Relaxed structures: Fm-3m Co2MnSi(110) on Pnma CaTiO3(001)

2 cells of Co2MnSi(110) on 1 of CaTiO3(001), with [001] along [100]; the film is strained by −2.3% and −3.3% in the plane and +3.1% along its normal. The learned potential PET-MAD placed the film on the substrate, for up to three pairs of terminations. DFT then relaxed up to 6 Å on each side of the interface, with the rest of the substrate held and the rest of the film rigid, and the same atoms of each slab alone.

The interface (14 Ca, 24 Co, 12 Mn, 42 O, 12 Si and 14 Ti atoms), relaxed in r2SCAN+rVV10:
118
Lattice="5.4441 0 0 0 7.62 0 0 0 43.2" pbc="T T F"
O 1.772 0.066 6.588
O 1.772 3.748 6.589
O 5.259 5.718 7.063
Ca 2.885 5.718 7.288
Ca 2.925 1.909 7.499
O 5.277 1.907 7.527
Ti 0.283 3.86 7.516
Ti 0.284 7.574 7.515
O 3.809 4.017 8.596
O 3.809 7.417 8.597
O 1.05 4.062 9.144
O 1.051 7.368 9.142
O 2.573 1.905 9.774
Ti 2.793 0.005 10.149
Ca 0.244 1.906 10.225
Ti 2.794 3.811 10.151
Ca 5.234 5.717 10.167
O 2.837 5.715 10.565
O 4.298 0.312 11.299
O 4.297 3.498 11.299
O 1.579 0.304 11.735
O 1.579 3.506 11.735
O 0.099 5.715 12.449
Ca 2.947 1.905 12.814
Ti 0 0 12.857
Ti 0 3.81 12.857
Ca 2.497 5.715 12.901
O 5.345 1.905 13.266
O 3.865 4.114 13.98
O 3.865 7.316 13.98
O 1.143 4.114 14.417
O 1.143 7.316 14.417
O 2.623 1.905 15.131
Ti 2.722 0 15.539
Ti 2.722 3.81 15.539
Ca 5.219 5.715 15.495
Ca 0.225 1.905 15.583
O 2.821 5.715 15.947
O 4.302 0.304 16.661
O 4.302 3.506 16.661
O 1.579 0.304 17.098
O 1.579 3.506 17.098
O 0.099 5.715 17.812
Ti 0 0 18.22
Ca 2.947 1.905 18.176
Ti 0 3.81 18.22
Ca 2.497 5.715 18.264
O 5.345 1.905 18.628
O 3.872 4.112 19.329
O 3.872 7.318 19.33
O 1.159 4.111 19.798
O 1.159 7.32 19.798
O 2.634 1.905 20.516
Ca 0.258 1.904 20.89
Ti 2.701 3.813 20.907
Ca 5.221 5.715 20.854
Ti 2.7 7.613 20.909
O 2.878 5.715 21.305
O 4.423 0.268 21.919
O 4.425 3.543 21.917
O 1.669 0.235 22.515
O 1.67 3.575 22.515
O 0.168 5.715 23.304
Ti 5.325 0.034 23.49
Ti 5.325 3.777 23.489
Ca 2.516 5.714 23.604
Ca 2.717 1.905 23.771
O 0.086 1.904 23.95
O 3.754 3.934 24.445
O 3.753 7.493 24.446
Mn 3.915 3.832 26.318
Mn 3.916 7.582 26.318
Co 5.389 1.896 26.409
Si 1.247 3.802 26.634
Co 5.399 5.706 26.582
Si 1.246 7.611 26.635
Co 2.533 1.896 26.67
Co 2.502 5.707 26.692
Si 3.953 1.896 28.497
Co 5.26 3.8 28.514
Si 3.944 5.706 28.515
Co 5.26 7.612 28.515
Mn 1.187 1.896 28.554
Co 2.615 3.799 28.551
Mn 1.2 5.706 28.595
Co 2.615 7.612 28.551
Co 2.562 1.897 30.538
Co 5.3 1.897 30.543
Si 1.215 3.799 30.531
Mn 3.938 3.8 30.546
Si 1.214 7.614 30.531
Mn 3.938 7.613 30.546
Co 2.568 5.707 30.553
Co 5.299 5.707 30.553
Mn 1.213 1.895 32.544
Si 3.935 1.895 32.544
Co 2.574 3.8 32.544
Co 5.296 3.8 32.544
Mn 1.213 5.705 32.544
Si 3.935 5.705 32.544
Co 2.574 7.61 32.544
Co 5.296 7.61 32.544
Co 2.574 1.895 34.576
Co 5.296 1.895 34.576
Si 1.213 3.8 34.576
Mn 3.935 3.8 34.576
Co 2.574 5.705 34.576
Co 5.296 5.705 34.576
Si 1.213 7.61 34.576
Mn 3.935 7.61 34.576
Mn 1.213 1.895 36.607
Si 3.935 1.895 36.607
Co 2.574 3.8 36.607
Co 5.296 3.8 36.607
Mn 1.213 5.705 36.607
Si 3.935 5.705 36.607
Co 2.574 7.61 36.607
Co 5.296 7.61 36.607

The slab of Pnma CaTiO3(001) alone (14 Ca, 42 O and 14 Ti atoms), relaxed in r2SCAN+rVV10:
70
Lattice="5.4441 0 0 0 7.62 0 0 0 32" pbc="T T F"
O 1.772 0.066 7.055
O 1.772 3.748 7.056
O 5.259 5.718 7.529
Ca 2.885 5.718 7.755
Ca 2.925 1.909 7.966
O 5.277 1.907 7.993
Ti 0.283 3.86 7.982
Ti 0.284 7.574 7.981
O 3.809 4.017 9.063
O 3.809 7.417 9.063
O 1.05 4.062 9.611
O 1.051 7.368 9.608
O 2.573 1.905 10.241
Ti 2.793 0.005 10.616
Ti 2.794 3.811 10.618
Ca 5.234 5.717 10.634
Ca 0.244 1.906 10.691
O 2.837 5.715 11.031
O 4.298 0.312 11.765
O 4.297 3.498 11.766
O 1.579 0.304 12.202
O 1.579 3.506 12.202
O 0.099 5.715 12.916
Ti 0 0 13.324
Ca 2.947 1.905 13.28
Ti 0 3.81 13.324
Ca 2.497 5.715 13.368
O 5.345 1.905 13.732
O 3.865 4.114 14.446
O 3.865 7.316 14.446
O 1.143 4.114 14.883
O 1.143 7.316 14.883
O 2.623 1.905 15.597
Ti 2.722 0 16.005
Ca 0.225 1.905 16.049
Ti 2.722 3.81 16.005
Ca 5.219 5.715 15.961
O 2.821 5.715 16.413
O 4.302 0.304 17.127
O 4.302 3.506 17.127
O 1.579 0.304 17.565
O 1.579 3.506 17.565
O 0.099 5.715 18.279
Ca 2.947 1.905 18.643
Ti 0 0 18.687
Ti 0 3.81 18.687
Ca 2.497 5.715 18.73
O 5.345 1.905 19.095
O 3.885 4.109 19.792
O 3.885 7.321 19.793
O 1.164 4.123 20.255
O 1.164 7.306 20.255
O 2.63 1.905 20.985
Ca 5.223 5.715 21.32
Ca 0.242 1.905 21.374
Ti 2.675 3.815 21.385
Ti 2.675 7.616 21.384
O 2.902 5.715 21.762
O 4.42 0.253 22.394
O 4.42 3.556 22.395
O 1.664 0.196 22.952
O 1.664 3.613 22.952
Ti 5.192 0.049 24.02
Ti 5.192 3.761 24.02
O 0.185 5.715 23.998
Ca 2.547 5.715 24.034
Ca 2.592 1.905 24.252
O 0.22 1.905 24.464
O 3.706 3.873 24.949
O 3.706 7.557 24.95

The strained slab of Fm-3m Co2MnSi(110) alone (24 Co, 12 Mn and 12 Si atoms), relaxed in r2SCAN+rVV10:
48
Lattice="5.4441 0 0 0 7.62 0 0 0 24" pbc="T T F"
Mn 3.887 3.796 6.92
Mn 3.887 7.606 6.92
Co 2.453 1.891 7.034
Co 5.322 1.891 7.034
Co 2.453 5.701 7.034
Co 5.322 5.701 7.034
Si 1.165 3.796 7.098
Si 1.165 7.606 7.098
Mn 1.165 1.891 9.035
Si 3.887 1.891 8.98
Co 2.553 3.796 9.022
Co 5.221 3.796 9.022
Mn 1.165 5.701 9.035
Si 3.887 5.701 8.98
Co 2.553 7.606 9.022
Co 5.221 7.606 9.022
Co 2.517 1.891 11.019
Co 5.257 1.891 11.019
Si 1.165 3.796 11.009
Mn 3.887 3.796 11.023
Co 2.517 5.701 11.019
Co 5.257 5.701 11.019
Si 1.165 7.606 11.009
Mn 3.887 7.606 11.023
Mn 1.165 1.891 13.016
Si 3.887 1.891 13.016
Co 2.526 3.796 13.016
Co 5.248 3.796 13.016
Mn 1.165 5.701 13.016
Si 3.887 5.701 13.016
Co 2.526 7.606 13.016
Co 5.248 7.606 13.016
Co 2.526 1.891 15.047
Co 5.248 1.891 15.047
Si 1.165 3.796 15.047
Mn 3.887 3.796 15.047
Co 2.526 5.701 15.047
Co 5.248 5.701 15.047
Si 1.165 7.606 15.047
Mn 3.887 7.606 15.047
Mn 1.165 1.891 17.078
Si 3.887 1.891 17.078
Co 2.526 3.796 17.078
Co 5.248 3.796 17.078
Mn 1.165 5.701 17.078
Si 3.887 5.701 17.078
Co 2.526 7.606 17.078
Co 5.248 7.606 17.078
